Relaxed point defects in Zn2SnSe4 (I-4)

Each is one defect in a periodic cell, named by the atoms that it adds and removes. Nearby atoms may have rearranged, and its site needn't be the most stable one. Unless it was free, the lattice is the bulk crystal's, which may come from another functional.

One Se vacancy (Se31Sn8Zn16, charge +2), relaxed in r2SCAN:
55
Lattice="-11.2507 0 0 0 -11.2507 0 -5.6253 -5.6253 11.3447" pbc="T T T"
Zn -5.641 -11.247 0.007
Zn -5.634 -5.604 0.013
Sn -8.438 -2.779 0.012
Se -1.455 -9.942 1.501
Se -9.736 -6.855 1.493
Se -4.193 -6.934 1.525
Se -7.066 -4.3 1.538
Se -1.443 -4.337 1.514
Se -9.831 -1.262 1.546
Se -4.156 -1.274 1.53
Se -7.091 -9.966 1.554
Zn -11.542 -8.074 2.402
Zn -5.611 -8.47 2.824
Zn -11.225 -2.849 2.79
Zn -5.653 -2.747 2.809
Se -12.801 -12.627 4.08
Se -7.187 -12.565 4.117
Se -4.095 -9.92 4.121
Se -7.12 -6.976 4.12
Se -9.713 -4.288 4.087
Se -4.117 -4.231 4.062
Se -12.764 -7.016 4.175
Sn -11.207 -5.622 5.647
Sn -5.554 -5.604 5.641
Zn -8.358 -2.897 5.585
Sn -5.602 -11.287 5.653
Zn -2.835 -8.501 5.659
Zn -2.875 -2.882 5.656
Sn -11.585 -11.726 6.043
Zn -8.01 -8.093 6.021
Se -9.728 -12.831 7.223
Se -4.232 -12.782 7.207
Se -12.597 -9.78 7.227
Se -9.881 -7.178 7.212
Se -4.22 -7.143 7.184
Se -12.617 -4.125 7.167
Se -6.971 -4.143 7.186
Se -6.926 -9.809 7.27
Zn -14.056 -5.626 8.523
Zn -8.444 -5.62 8.529
Zn -14.127 -11.26 8.611
Zn -8.437 -11.211 8.627
Se -15.595 -15.411 9.769
Se -10.002 -15.435 9.771
Se -12.547 -12.683 9.822
Se -6.914 -12.715 9.811
Se -9.992 -9.772 9.801
Se -15.604 -9.722 9.786
Se -12.538 -7.072 9.803
Se -6.926 -7.067 9.802
Sn -14.055 -14.102 11.318
Sn -8.496 -14.067 11.295
Zn -5.617 -11.198 11.296
Sn -8.443 -8.432 11.336
Zn -5.612 -5.616 11.305

One Se vacancy (Se31Sn8Zn16, charge -2), relaxed in r2SCAN:
55
Lattice="-11.2507 0 0 0 -11.2507 0 -5.6253 -5.6253 11.3447" pbc="T T T"
Zn -0.014 -5.61 0
Sn -2.832 -2.857 0.043
Sn -8.449 -2.828 0.04
Zn -5.661 -0.033 0.066
Se -1.489 -10.071 1.437
Se -4.229 -6.898 1.459
Se -7.041 -4.398 1.494
Se -9.858 -1.245 1.478
Se -7.066 -9.936 1.617
Se -9.817 -6.961 1.563
Se -1.378 -4.306 1.579
Se -4.232 -1.354 1.58
Zn -11.572 -8.285 2.483
Zn -5.542 -8.42 2.886
Zn -5.666 -2.897 2.892
Zn -11.192 -2.748 2.939
Se -9.482 -4.073 4.046
Se -7.273 -12.795 4.095
Se -3.937 -9.769 4.084
Se -12.892 -7.253 4.111
Se -12.702 -12.614 4.219
Se -7.119 -7.009 4.203
Se -4.06 -4.24 4.195
Sn -10.946 -10.929 5.369
Sn -11.283 -5.514 5.411
Sn -5.634 -11.246 5.456
Sn -5.58 -5.58 5.712
Zn -13.983 -13.99 5.779
Zn -8.492 -14.012 5.815
Zn -14.025 -8.55 5.816
Zn -8.116 -8.158 6.086
Se -9.964 -12.673 7.186
Se -4.314 -12.75 7.17
Se -12.569 -9.832 7.232
Se -9.953 -7.118 7.154
Se -4.241 -7.131 7.241
Se -6.928 -9.811 7.288
Se -12.603 -4.097 7.283
Se -7.02 -4.148 7.271
Zn -14.073 -11.298 8.412
Zn -8.491 -11.269 8.474
Zn -8.517 -5.686 8.501
Zn -14.032 -5.598 8.499
Se -10.029 -15.481 9.81
Se -15.595 -15.425 9.79
Se -12.584 -12.748 9.781
Se -6.955 -12.691 9.834
Se -15.555 -9.835 9.829
Se -9.961 -9.791 9.797
Se -6.981 -7.132 9.789
Se -12.568 -7.071 9.856
Zn -11.288 -11.262 11.24
Zn -5.643 -5.67 11.225
Sn -14.057 -14.11 11.342
Sn -8.505 -14.091 11.304

One Se vacancy (Se31Sn8Zn16, charge -1, atomic moments summing to 0.7 μB), relaxed in r2SCAN:
55
Lattice="-11.2507 0 0 0 -11.2507 0 -5.6253 -5.6253 11.3447" pbc="T T T"
Sn -2.831 -2.852 0.016
Sn -8.452 -2.824 0.023
Zn -5.665 -0.027 0.045
Se -1.489 -10.021 1.483
Se -9.8 -6.929 1.536
Se -4.218 -6.932 1.504
Se -7.055 -4.353 1.527
Se -9.841 -1.284 1.525
Se -4.21 -1.325 1.545
Se -7.094 -9.956 1.591
Se -1.411 -4.328 1.551
Zn -11.562 -8.212 2.484
Zn -5.59 -8.461 2.864
Zn -11.257 -2.782 2.908
Zn -5.657 -2.826 2.865
Se -7.211 -12.665 4.127
Se -4.044 -9.862 4.119
Se -9.628 -4.199 4.08
Se -12.708 -12.593 4.186
Se -12.829 -7.11 4.152
Se -7.128 -7.002 4.168
Se -4.084 -4.216 4.161
Sn -10.945 -10.911 5.344
Sn -5.594 -11.298 5.605
Sn -11.225 -5.597 5.594
Zn -13.967 -14 5.702
Zn -8.516 -14.012 5.726
Sn -5.592 -5.566 5.687
Zn -14.043 -8.531 5.755
Zn -8.071 -8.173 6.03
Se -9.971 -12.677 7.134
Se -4.25 -12.806 7.214
Se -12.588 -9.812 7.183
Se -9.885 -7.194 7.226
Se -4.256 -7.128 7.202
Se -7.044 -4.124 7.215
Se -6.934 -9.834 7.29
Se -12.614 -4.121 7.252
Zn -14.028 -11.279 8.439
Zn -8.517 -11.316 8.486
Zn -8.472 -5.654 8.529
Zn -14.059 -5.625 8.509
Se -10.02 -15.471 9.801
Se -15.605 -15.437 9.796
Se -12.551 -12.73 9.801
Se -6.954 -12.709 9.823
Se -15.552 -9.83 9.811
Se -9.974 -9.812 9.801
Se -12.566 -7.079 9.837
Se -6.949 -7.102 9.809
Sn -14.058 -14.101 11.325
Sn -8.504 -14.088 11.305
Zn -11.276 -11.256 11.3
Zn -5.643 -11.231 11.324
Zn -5.625 -5.659 11.29

One Zn vacancy (Se32Sn8Zn15, charge -1, atomic moments summing to 0.7 μB), relaxed in r2SCAN:
55
Lattice="-11.2507 0 0 0 -11.2507 0 -5.6253 -5.6253 11.3447" pbc="T T T"
Zn -5.625 -5.627 0.013
Zn -0.002 -5.623 0.005
Sn -2.761 -8.49 0.063
Sn -8.486 -2.772 0.058
Se -1.292 -9.985 1.421
Se -9.94 -1.274 1.429
Se -7.072 -9.949 1.517
Se -9.804 -6.936 1.527
Se -4.195 -6.937 1.53
Se -7.052 -4.321 1.532
Se -1.446 -4.324 1.534
Se -4.174 -1.305 1.516
Zn -11.307 -8.454 2.808
Zn -5.631 -8.446 2.835
Zn -11.209 -2.795 2.805
Zn -5.626 -2.801 2.836
Se -12.768 -12.627 4.132
Se -7.163 -12.606 4.118
Se -9.751 -9.868 4.141
Se -4.107 -9.896 4.132
Se -12.779 -6.979 4.129
Se -7.147 -6.998 4.143
Se -9.734 -4.265 4.131
Se -4.118 -4.245 4.154
Zn -14.053 -14.064 5.688
Sn -11.253 -11.258 5.662
Sn -5.628 -11.264 5.673
Zn -8.448 -8.438 5.681
Zn -2.816 -8.434 5.657
Sn -11.246 -5.634 5.666
Sn -5.627 -5.631 5.682
Zn -8.441 -2.818 5.655
Se -9.865 -12.761 7.2
Se -4.255 -12.784 7.229
Se -12.643 -9.758 7.195
Se -7.01 -9.754 7.21
Se -9.887 -7.145 7.213
Se -4.224 -7.122 7.206
Se -12.608 -4.122 7.204
Se -7.031 -4.141 7.202
Zn -14.061 -11.267 8.551
Zn -8.459 -11.248 8.556
Zn -8.416 -5.685 8.588
Zn -14.088 -5.572 8.577
Se -15.611 -15.344 9.727
Se -9.928 -15.429 9.822
Se -12.527 -12.693 9.829
Se -6.946 -12.685 9.833
Se -15.566 -9.811 9.822
Se -9.986 -9.8 9.819
Se -12.575 -7.066 9.831
Se -6.889 -7.132 9.77
Sn -14.103 -14.095 11.302
Sn -8.4 -8.417 11.305
Zn -11.249 -5.621 11.335

One Sn vacancy (Se32Sn7Zn16, charge -4), relaxed in r2SCAN:
55
Lattice="-11.2507 0 0 0 -11.2507 0 -5.6253 -5.6253 11.3447" pbc="T T T"
Sn -8.437 -8.42 0.015
Sn -2.823 -2.853 0.002
Zn -11.253 -11.258 0.061
Se -7.044 -9.952 1.525
Se -4.219 -6.955 1.49
Se -9.838 -6.92 1.514
Se -1.43 -4.356 1.515
Se -7.031 -4.316 1.491
Se -4.191 -1.31 1.519
Se -1.415 -9.923 1.574
Se -9.836 -1.368 1.551
Zn -5.638 -8.447 2.89
Zn -5.617 -2.809 2.877
Zn -11.114 -8.509 3.01
Zn -11.398 -2.78 2.987
Se -7.151 -12.631 4.133
Se -9.747 -4.265 4.144
Se -12.688 -12.53 4.194
Se -9.738 -9.965 4.171
Se -4.106 -9.876 4.154
Se -12.759 -7.01 4.154
Se -7.133 -6.978 4.155
Se -4.114 -4.252 4.16
Zn -13.975 -13.918 5.539
Zn -8.532 -8.549 5.556
Sn -5.633 -11.257 5.663
Sn -11.252 -5.631 5.675
Sn -5.623 -5.62 5.694
Zn -8.623 -13.937 5.758
Zn -13.898 -8.563 5.789
Se -9.999 -12.665 7.13
Se -12.509 -9.849 7.147
Se -4.258 -12.773 7.18
Se -6.996 -9.736 7.185
Se -4.213 -7.152 7.173
Se -9.849 -7.134 7.191
Se -12.651 -4.116 7.18
Se -7.049 -4.089 7.157
Zn -8.507 -11.365 8.341
Zn -14.015 -11.141 8.351
Zn -14.055 -5.642 8.479
Zn -8.455 -5.593 8.478
Se -15.571 -15.465 9.839
Se -9.963 -15.418 9.807
Se -12.6 -12.691 9.78
Se -6.929 -12.665 9.807
Se -15.597 -9.817 9.795
Se -9.933 -9.808 9.76
Se -12.551 -7.063 9.816
Se -6.955 -7.034 9.838
Sn -8.398 -14.075 11.333
Zn -11.25 -11.256 11.265
Zn -5.621 -11.251 11.326
Sn -14.091 -8.448 11.321
Zn -11.244 -5.622 11.335

One Sn vacancy (Se32Sn7Zn16, charge -3, atomic moments summing to 0.6 μB), relaxed in r2SCAN:
55
Lattice="-11.2507 0 0 0 -11.2507 0 -5.6253 -5.6253 11.3447" pbc="T T T"
Zn -11.254 -11.259 0.042
Sn -8.432 -8.423 0
Sn -2.781 -8.449 0.007
Zn -0.001 -5.634 0.002
Se -7.049 -9.95 1.521
Se -9.834 -6.951 1.533
Se -4.216 -6.947 1.508
Se -7.034 -4.318 1.508
Se -1.429 -4.342 1.528
Se -4.187 -1.306 1.51
Se -1.412 -9.934 1.571
Se -9.839 -1.352 1.553
Zn -5.644 -8.441 2.882
Zn -5.604 -2.816 2.867
Zn -11.125 -8.531 3.018
Zn -11.385 -2.764 2.987
Se -7.131 -12.636 4.127
Se -12.782 -12.517 4.133
Se -4.118 -9.865 4.149
Se -12.75 -7.023 4.15
Se -9.698 -10.008 4.176
Se -7.161 -6.996 4.163
Se -9.755 -4.244 4.15
Se -4.105 -4.249 4.177
Zn -13.98 -13.921 5.592
Zn -8.507 -8.566 5.61
Sn -5.623 -11.26 5.664
Sn -11.251 -5.633 5.67
Sn -5.633 -5.625 5.685
Zn -8.576 -13.946 5.754
Zn -13.925 -8.55 5.783
Se -9.976 -12.489 6.957
Se -12.525 -9.938 7.05
Se -4.268 -12.776 7.202
Se -6.974 -9.746 7.21
Se -9.863 -7.149 7.194
Se -4.218 -7.138 7.178
Se -12.63 -4.105 7.187
Se -7.043 -4.099 7.172
Zn -8.5 -11.355 8.383
Zn -14.025 -11.138 8.376
Zn -14.054 -5.627 8.487
Zn -8.456 -5.611 8.485
Se -15.577 -15.454 9.828
Se -9.958 -15.406 9.801
Se -12.589 -12.678 9.78
Se -6.936 -12.679 9.812
Se -15.593 -9.823 9.815
Se -9.944 -9.81 9.769
Se -12.555 -7.079 9.809
Se -6.947 -7.046 9.827
Zn -11.252 -11.254 11.284
Sn -8.445 -8.476 11.342
Sn -14.088 -8.446 11.339
Zn -11.25 -5.624 11.325

One interstitial Se atom (Se33Sn8Zn16, charge -2), relaxed in r2SCAN:
57
Lattice="-11.2507 0 0 0 -11.2507 0 -5.6253 -5.6253 11.3447" pbc="T T T"
Sn -8.476 -8.518 0.011
Zn -0.079 -0.055 0.046
Zn -11.317 -5.642 0.169
Sn -3.071 -2.842 0.166
Zn -5.567 -11.287 0.298
Se -7.553 -4.517 0.803
Se -5.828 -2.917 1.129
Se -4.255 -6.89 1.388
Se -9.761 -1.372 1.357
Se -1.438 -9.821 1.451
Se -9.754 -6.934 1.583
Se -1.5 -4.308 1.636
Se -7.098 -9.924 1.66
Se -3.769 -0.914 1.837
Zn -11.184 -2.744 2.722
Zn -11.248 -8.46 2.82
Zn -5.605 -8.331 2.798
Zn -5.215 -2.448 3.346
Se -12.648 -12.553 4.133
Se -9.745 -9.934 4.117
Se -7.105 -6.884 4.107
Se -9.688 -4.197 4.101
Se -7.117 -12.545 4.249
Se -4.108 -9.751 4.202
Se -12.751 -7.02 4.157
Se -4.028 -4.352 4.188
Zn -8.435 -8.402 5.514
Sn -11.2 -5.606 5.617
Zn -13.944 -2.815 5.556
Zn -8.411 -14.085 5.727
Sn -5.601 -11.139 5.746
Sn -11.21 -11.238 5.759
Zn -14.015 -8.396 5.78
Sn -5.595 -5.64 5.771
Se -4.237 -12.867 7.038
Se -7.02 -9.577 7.13
Se -9.871 -7.197 7.095
Se -12.521 -4.027 7.107
Se -9.78 -12.742 7.266
Se -12.695 -9.824 7.31
Se -4.137 -7.071 7.347
Se -7.062 -4.187 7.293
Zn -14.153 -11.458 8.531
Zn -8.282 -11.193 8.506
Zn -13.913 -5.46 8.541
Zn -8.507 -5.767 8.58
Se -15.964 -10.266 9.568
Se -12.588 -12.981 9.658
Se -9.917 -9.879 9.692
Se -12.277 -6.733 9.74
Se -10.072 -15.65 9.846
Se -15.63 -15.454 9.814
Se -6.76 -12.594 9.776
Se -7.044 -7.186 9.927
Sn -14.404 -8.281 10.503
Sn -8.477 -14.033 11.09
Zn -11.322 -11.411 11.073

One interstitial Se atom (Se33Sn8Zn16, charge -1, atomic moments summing to 0.7 μB), loosely relaxed in r2SCAN:
57
Lattice="-11.2507 0 0 0 -11.2507 0 -5.6253 -5.6253 11.3447" pbc="T T T"
Zn -5.581 -11.226 0.022
Zn -0.053 -0.076 0.009
Sn -2.999 -2.837 0.081
Se -7.46 -4.852 1.232
Se -5.804 -3.089 1.212
Se -9.832 -6.937 1.449
Se -7.079 -9.944 1.528
Se -1.402 -9.892 1.505
Se -4.216 -6.903 1.463
Se -1.474 -4.333 1.526
Se -9.833 -1.283 1.557
Se -3.857 -0.918 1.611
Zn -11.229 -8.427 2.808
Zn -5.641 -8.396 2.788
Zn -11.277 -2.782 2.782
Zn -5.231 -2.446 3.362
Se -12.743 -12.574 4.145
Se -9.726 -9.874 4.109
Se -12.737 -6.987 4.114
Se -7.111 -6.93 4.118
Se -9.737 -4.219 4.102
Se -7.11 -12.504 4.239
Se -4.132 -9.806 4.161
Se -3.97 -4.284 4.254
Zn -8.445 -8.389 5.595
Sn -11.222 -5.611 5.646
Zn -13.963 -14.018 5.719
Sn -11.222 -11.228 5.676
Zn -14.021 -8.402 5.675
Sn -5.594 -5.622 5.709
Zn -8.433 -2.816 5.667
Sn -5.616 -11.125 5.771
Se -9.844 -12.755 7.189
Se -4.268 -12.781 7.164
Se -12.633 -9.753 7.209
Se -7.032 -9.604 7.202
Se -9.87 -7.152 7.155
Se -4.192 -7.117 7.222
Se -12.536 -4.082 7.19
Se -7.017 -4.134 7.202
Zn -14.113 -11.284 8.502
Zn -8.38 -11.233 8.472
Zn -8.451 -5.671 8.531
Zn -13.981 -5.587 8.498
Se -12.61 -12.883 9.623
Se -15.769 -9.909 9.603
Se -6.886 -12.69 9.748
Se -9.961 -9.89 9.71
Se -12.402 -6.941 9.698
Se -15.622 -15.502 9.781
Se -9.949 -15.43 9.769
Se -7.012 -7.137 9.852
Zn -11.298 -11.461 11.127
Sn -14.167 -8.447 11.131
Sn -14.104 -14.13 11.284
Sn -8.427 -14.043 11.285
Zn -5.678 -11.219 11.28

One interstitial Se atom (Se33Sn8Zn16, charge -3, atomic moments summing to 0.7 μB), relaxed in r2SCAN:
57
Lattice="-11.2507 0 0 0 -11.2507 0 -5.6253 -5.6253 11.3447" pbc="T T T"
Sn -8.479 -8.499 0.006
Zn -0.057 -0.046 0.02
Sn -3.068 -2.787 0.118
Zn -11.319 -5.637 0.193
Zn -5.582 -11.329 0.344
Se -7.566 -4.515 0.754
Se -5.855 -2.905 1.141
Se -1.429 -9.837 1.449
Se -4.266 -6.889 1.383
Se -9.749 -1.361 1.357
Se -9.769 -6.935 1.608
Se -1.469 -4.305 1.649
Se -7.105 -9.913 1.661
Se -3.842 -12.114 1.95
Zn -11.172 -2.75 2.708
Zn -11.259 -8.463 2.824
Zn -5.605 -8.337 2.796
Zn -5.237 -2.448 3.355
Se -12.637 -12.551 4.129
Se -9.754 -9.932 4.134
Se -7.101 -6.896 4.125
Se -9.673 -4.201 4.084
Se -4.108 -9.723 4.225
Se -12.763 -7.032 4.163
Se -4.038 -4.351 4.183
Se -7.136 -12.541 4.254
Zn -8.439 -8.408 5.538
Zn -13.943 -2.814 5.543
Sn -11.19 -5.61 5.595
Sn -5.607 -11.14 5.74
Zn -8.426 -2.832 5.7
Sn -11.214 -11.243 5.775
Zn -14.025 -8.382 5.793
Sn -5.59 -5.637 5.784
Se -4.232 -12.87 7.028
Se -7.031 -9.595 7.148
Se -9.859 -7.178 7.105
Se -12.511 -4.026 7.091
Se -9.786 -12.775 7.254
Se -12.708 -9.817 7.307
Se -7.068 -4.161 7.273
Se -4.129 -7.062 7.37
Zn -14.141 -11.465 8.527
Zn -8.298 -11.229 8.509
Zn -13.892 -5.447 8.546
Zn -8.467 -5.755 8.586
Se -12.574 -12.988 9.637
Se -15.958 -10.293 9.572
Se -9.962 -9.95 9.633
Se -12.272 -6.735 9.744
Se -15.617 -15.46 9.806
Se -6.759 -12.611 9.796
Se -10.061 -15.68 9.879
Se -6.932 -7.137 9.854
Sn -14.422 -8.268 10.484
Zn -11.321 -11.406 11.038
Sn -8.481 -14.043 11.106

One interstitial Zn atom (Se32Sn8Zn17, charge +2), relaxed in r2SCAN:
57
Lattice="-11.2507 0 0 0 -11.2507 0 -5.6253 -5.6253 11.3447" pbc="T T T"
Se -4.289 -7.002 1.444
Se -1.339 -4.25 1.444
Se -7.065 -9.965 1.532
Se -1.446 -9.975 1.548
Se -9.782 -6.927 1.528
Se -7.095 -4.333 1.527
Se -9.808 -1.291 1.53
Se -4.179 -1.28 1.538
Zn -5.709 -2.75 2.745
Zn -11.174 -8.503 2.755
Zn -2.815 -5.623 2.84
Zn -5.685 -8.506 2.932
Zn -11.2 -2.742 2.929
Se -12.78 -12.579 4.128
Se -7.169 -12.599 4.123
Se -9.714 -9.895 4.141
Se -4.108 -9.918 4.135
Se -7.171 -6.972 4.114
Se -9.72 -4.273 4.121
Se -12.688 -7.102 4.221
Se -4.2 -4.149 4.216
Zn -8.432 -14.056 5.663
Zn -13.988 -13.975 5.733
Sn -5.64 -11.271 5.681
Sn -11.235 -11.244 5.682
Zn -2.891 -8.531 5.737
Zn -8.441 -8.441 5.671
Sn -5.679 -5.698 5.726
Sn -11.197 -5.566 5.73
Se -9.875 -12.779 7.203
Se -4.26 -12.772 7.222
Se -12.611 -9.74 7.218
Se -6.992 -9.731 7.201
Se -4.245 -7.15 7.231
Se -9.877 -7.146 7.213
Se -12.63 -4.11 7.227
Se -6.991 -4.109 7.204
Zn -14.065 -11.25 8.513
Zn -8.44 -11.249 8.481
Zn -14.069 -5.625 8.55
Zn -8.438 -5.622 8.513
Se -15.598 -15.418 9.802
Se -9.962 -15.412 9.793
Se -12.543 -12.707 9.79
Se -6.915 -12.697 9.78
Se -15.593 -9.787 9.78
Se -9.976 -9.798 9.766
Se -12.539 -7.074 9.81
Se -6.921 -7.078 9.804
Zn -11.257 -16.862 11.332
Sn -14.047 -14.081 11.328
Sn -8.371 -14.119 11.288
Zn -16.796 -11.324 11.271
Zn -11.332 -11.175 11.271
Sn -14.081 -8.428 11.327
Sn -8.51 -8.389 11.282
Zn -16.87 -5.629 11.337

One interstitial Sn atom (Se32Sn9Zn16, charge +4), relaxed in r2SCAN:
57
Lattice="-11.2507 0 0 0 -11.2507 0 -5.6253 -5.6253 11.3447" pbc="T T T"
Se -4.374 -7.041 1.356
Se -1.299 -4.164 1.353
Se -7.087 -9.957 1.505
Se -1.475 -9.987 1.533
Se -9.762 -6.896 1.506
Se -7.144 -4.31 1.509
Se -9.827 -1.267 1.511
Se -4.189 -1.217 1.52
Zn -11.116 -8.551 2.627
Zn -5.795 -2.652 2.629
Sn -2.832 -5.606 2.828
Zn -5.784 -8.564 3.006
Zn -11.156 -2.659 2.996
Se -7.196 -12.568 4.105
Se -12.799 -12.526 4.102
Se -9.726 -9.876 4.119
Se -4.129 -9.926 4.116
Se -7.221 -6.942 4.083
Se -9.71 -4.261 4.095
Se -12.616 -7.159 4.262
Se -4.305 -4.052 4.251
Zn -8.451 -14.019 5.648
Sn -5.667 -11.263 5.681
Sn -11.249 -11.208 5.673
Zn -8.465 -8.43 5.656
Zn -13.929 -13.863 5.778
Zn -2.99 -8.586 5.782
Sn -5.77 -5.744 5.776
Sn -11.145 -5.475 5.785
Se -9.91 -12.765 7.183
Se -4.286 -12.766 7.221
Se -12.623 -9.702 7.21
Se -7.003 -9.7 7.184
Se -9.895 -7.139 7.209
Se -4.262 -7.132 7.243
Se -12.649 -4.074 7.237
Se -7.01 -4.07 7.195
Zn -8.467 -11.224 8.426
Zn -14.081 -11.227 8.492
Zn -8.453 -5.599 8.494
Zn -14.09 -5.593 8.564
Se -6.928 -12.674 9.715
Se -15.623 -9.757 9.742
Se -10.009 -9.765 9.701
Se -15.624 -15.382 9.783
Se -9.991 -15.385 9.757
Se -12.543 -12.688 9.758
Se -12.56 -7.062 9.781
Se -6.926 -7.062 9.77
Sn -8.318 -14.16 11.2
Zn -16.721 -11.389 11.172
Zn -11.428 -11.066 11.186
Sn -8.603 -8.298 11.193
Zn -11.291 -16.838 11.293
Sn -14.047 -14.064 11.296
Sn -14.115 -8.399 11.296
Zn -5.626 -5.617 11.309

One interstitial Sn atom (Se32Sn9Zn16, charge +2), loosely relaxed in r2SCAN:
57
Lattice="-11.2507 0 0 0 -11.2507 0 -5.6253 -5.6253 11.3447" pbc="T T T"
Zn -5.65 0 0
Se -4.503 -7.335 1.246
Se -1.032 -4.038 1.251
Se -7.181 -10.025 1.501
Se -1.445 -9.98 1.483
Se -9.775 -6.902 1.469
Se -7.075 -4.319 1.525
Se -4.171 -1.294 1.539
Se -9.75 -1.191 1.493
Sn -3.22 -5.223 2.486
Zn -11.258 -8.411 2.678
Zn -5.775 -2.677 2.785
Zn -11.12 -2.607 2.936
Zn -5.814 -8.622 2.954
Se -12.795 -12.558 4.135
Se -7.255 -12.493 4.119
Se -4.143 -9.923 4.119
Se -9.794 -9.814 4.066
Se -12.837 -6.955 4.052
Se -7.17 -6.941 4.094
Se -9.72 -4.234 4.083
Se -4.431 -3.886 4.574
Zn -8.485 -14.005 5.646
Sn -11.263 -11.162 5.646
Zn -8.489 -8.414 5.607
Zn -2.928 -8.445 5.643
Sn -11.272 -5.534 5.62
Sn -5.676 -11.238 5.695
Sn -5.778 -5.677 5.822
Zn -13.956 -13.854 5.863
Se -12.637 -9.637 7.145
Se -9.985 -7.158 7.098
Se -9.927 -12.71 7.173
Se -7.043 -9.675 7.174
Se -4.258 -7.139 7.224
Se -12.604 -4.097 7.226
Se -7.144 -4.094 7.241
Se -4.291 -12.671 7.291
Zn -8.593 -5.649 8.433
Zn -8.464 -11.214 8.454
Zn -14.061 -11.134 8.465
Zn -14.058 -5.622 8.527
Se -10.058 -15.452 9.726
Se -15.601 -15.391 9.728
Se -12.588 -12.661 9.711
Se -6.948 -12.686 9.74
Se -15.581 -9.716 9.73
Se -6.955 -6.983 9.702
Se -9.951 -9.79 9.805
Se -12.533 -7.076 9.793
Sn -8.391 -14.214 11.169
Zn -16.728 -11.337 11.153
Zn -11.354 -11.2 11.234
Sn -8.439 -8.323 11.233
Sn -14.052 -14.071 11.27
Sn -14.075 -8.408 11.323
Zn -5.598 -5.603 11.267

One interstitial Sn atom (Se32Sn9Zn16, charge +3, atomic moments summing to 0.7 μB), loosely relaxed in r2SCAN:
57
Lattice="-11.2507 0 0 0 -11.2507 0 -5.6253 -5.6253 11.3447" pbc="T T T"
Se -4.441 -7.082 1.29
Se -1.238 -4.095 1.281
Se -7.129 -9.951 1.494
Se -1.487 -9.954 1.506
Se -9.797 -6.884 1.473
Se -7.143 -4.296 1.482
Se -9.814 -1.22 1.491
Se -4.206 -1.233 1.506
Zn -11.137 -8.526 2.642
Zn -5.815 -2.649 2.659
Sn -2.863 -5.558 2.827
Zn -5.779 -8.527 2.942
Zn -11.176 -2.64 2.936
Se -12.813 -12.529 4.099
Se -7.242 -12.52 4.086
Se -9.723 -9.886 4.099
Se -4.147 -9.891 4.107
Se -7.215 -6.926 4.077
Se -9.744 -4.238 4.083
Se -12.581 -7.201 4.287
Se -4.398 -3.948 4.333
Zn -8.48 -13.999 5.626
Zn -8.477 -8.414 5.628
Sn -11.267 -11.19 5.656
Sn -5.688 -11.238 5.659
Sn -11.173 -5.514 5.745
Zn -13.982 -13.868 5.767
Zn -2.965 -8.545 5.753
Sn -5.786 -5.67 5.76
Se -9.925 -12.739 7.172
Se -4.311 -12.724 7.22
Se -12.639 -9.699 7.207
Se -7.026 -9.685 7.171
Se -9.893 -7.133 7.196
Se -4.281 -7.101 7.202
Se -12.657 -4.078 7.198
Se -7.069 -4.045 7.2
Zn -8.478 -11.21 8.429
Zn -14.107 -11.203 8.479
Zn -14.097 -5.586 8.528
Zn -8.49 -5.582 8.479
Se -10.029 -15.393 9.737
Se -12.581 -12.676 9.717
Se -6.957 -12.669 9.722
Se -10.005 -9.752 9.716
Se -15.63 -9.728 9.715
Se -6.943 -7.014 9.737
Se -15.631 -15.373 9.757
Se -12.57 -7.044 9.77
Sn -8.388 -14.139 11.195
Zn -16.767 -11.333 11.159
Zn -11.426 -11.097 11.172
Sn -8.558 -8.295 11.192
Zn -11.304 -16.831 11.299
Zn -5.643 -16.841 11.29
Sn -14.066 -14.048 11.273
Sn -14.127 -8.382 11.281

One interstitial Sn atom (Se32Sn9Zn16, charge +1, atomic moments summing to 0.7 μB), loosely relaxed in r2SCAN:
57
Lattice="-11.2507 0 0 0 -11.2507 0 -5.6253 -5.6253 11.3447" pbc="T T T"
Se -4.581 -7.347 1.204
Se -0.987 -4.015 1.287
Se -7.183 -10.022 1.494
Se -1.465 -10.017 1.473
Se -9.79 -6.925 1.478
Se -7.081 -4.324 1.515
Se -4.186 -1.302 1.541
Se -9.746 -1.155 1.476
Sn -3.216 -5.275 2.421
Zn -11.312 -8.426 2.672
Zn -5.766 -2.708 2.797
Zn -5.812 -8.621 2.959
Zn -11.043 -2.592 2.972
Se -12.952 -7.024 3.93
Se -7.243 -12.514 4.109
Se -4.133 -9.922 4.101
Se -9.806 -9.795 4.071
Se -7.176 -6.955 4.117
Se -9.59 -4.16 4.069
Se -12.777 -12.585 4.156
Se -4.383 -3.932 4.541
Sn -11.261 -11.159 5.649
Zn -2.936 -8.424 5.594
Sn -11.277 -5.522 5.591
Zn -8.458 -13.983 5.662
Sn -5.681 -11.229 5.666
Zn -8.514 -8.4 5.653
Sn -5.771 -5.67 5.821
Zn -13.942 -13.885 5.904
Se -12.659 -9.633 7.125
Se -9.914 -12.694 7.186
Se -7.032 -9.673 7.175
Se -9.952 -7.166 7.168
Se -4.241 -7.13 7.216
Se -4.308 -12.67 7.267
Se -7.115 -4.082 7.26
Se -12.594 -4.038 7.325
Zn -14.081 -11.136 8.443
Zn -8.561 -5.659 8.443
Zn -8.459 -11.194 8.46
Zn -14.053 -5.585 8.516
Se -10.047 -15.464 9.731
Se -15.623 -15.389 9.733
Se -12.608 -12.653 9.696
Se -15.585 -9.724 9.733
Se -6.939 -7.005 9.711
Se -6.968 -12.671 9.777
Se -9.943 -9.781 9.812
Se -12.554 -7.076 9.791
Sn -8.413 -14.216 11.193
Zn -16.73 -11.325 11.18
Zn -11.385 -11.18 11.202
Sn -14.063 -14.072 11.26
Sn -14.088 -8.402 11.33
Sn -8.422 -8.338 11.26
Zn -11.286 -5.635 11.34
Zn -5.612 -5.61 11.253
